Relaxed structures from a DFT study of gaseous W(C2H4)(CO)5; name: pentacarbonyl(ethylene)tungsten

They can include metastable forms and fragments. An ion may have rearranged or come apart. Learned potentials proposed many of the starting structures.

The neutral form of W(C2H4)(CO)5 (7 C, 4 H, 5 O and 1 W atoms, singlet), relaxed in ωB97X-D3(BJ):
17
pbc="F F F"
W 0.359 0.357 0.117
C -0.735 -1.556 -0.766
C -1.683 -0.846 -0.026
H -0.274 -2.454 -0.346
H -0.734 -1.493 -1.857
H -1.965 -1.188 0.974
H -2.426 -0.228 -0.537
C 1.857 -0.592 -0.938
O 2.696 -1.109 -1.514
C 1.758 1.753 0.567
O 2.549 2.543 0.819
C -0.936 1.5 1.247
O -1.637 2.144 1.878
C 0.825 -0.762 1.782
O 1.078 -1.389 2.704
C -0.207 1.378 -1.581
O -0.525 1.94 -2.524

The cation of W(C2H4)(CO)5 (7 C, 4 H, 5 O and 1 W atoms, charge +1, doublet), relaxed in ωB97X-D3(BJ):
17
pbc="F F F"
W 0.347 0.344 0.111
C -1.086 -1.528 0.215
C -1.345 -0.88 -0.988
H -1.762 -1.403 1.068
H -0.473 -2.435 0.235
H -2.226 -0.239 -1.093
H -0.938 -1.27 -1.926
C 1.829 -0.83 -0.864
O 2.62 -1.448 -1.381
C 1.818 1.798 0.574
O 2.601 2.572 0.819
C -1.128 1.523 1.089
O -1.913 2.146 1.609
C 0.799 -0.579 1.919
O 1.04 -1.085 2.904
C 0.004 1.377 -1.662
O -0.186 1.937 -2.628

The anion of W(C2H4)(CO)5 (7 C, 4 H, 5 O and 1 W atoms, charge -1, doublet), relaxed in ωB97X-D3(BJ):
17
pbc="F F F"
W 0.302 0.306 0.1
C -0.612 -1.61 -0.829
C -1.618 -0.894 -0.067
H -0.223 -2.556 -0.432
H -0.682 -1.612 -1.925
H -1.961 -1.33 0.88
H -2.421 -0.385 -0.615
C 1.798 -0.583 -0.917
O 2.66 -1.09 -1.497
C 1.548 1.818 0.669
O 2.147 2.744 1.067
C -0.67 1.779 1.329
O -0.842 2.734 1.985
C 0.701 -0.834 1.742
O 0.901 -1.517 2.65
C -0.323 1.265 -1.586
O -0.705 1.764 -2.554
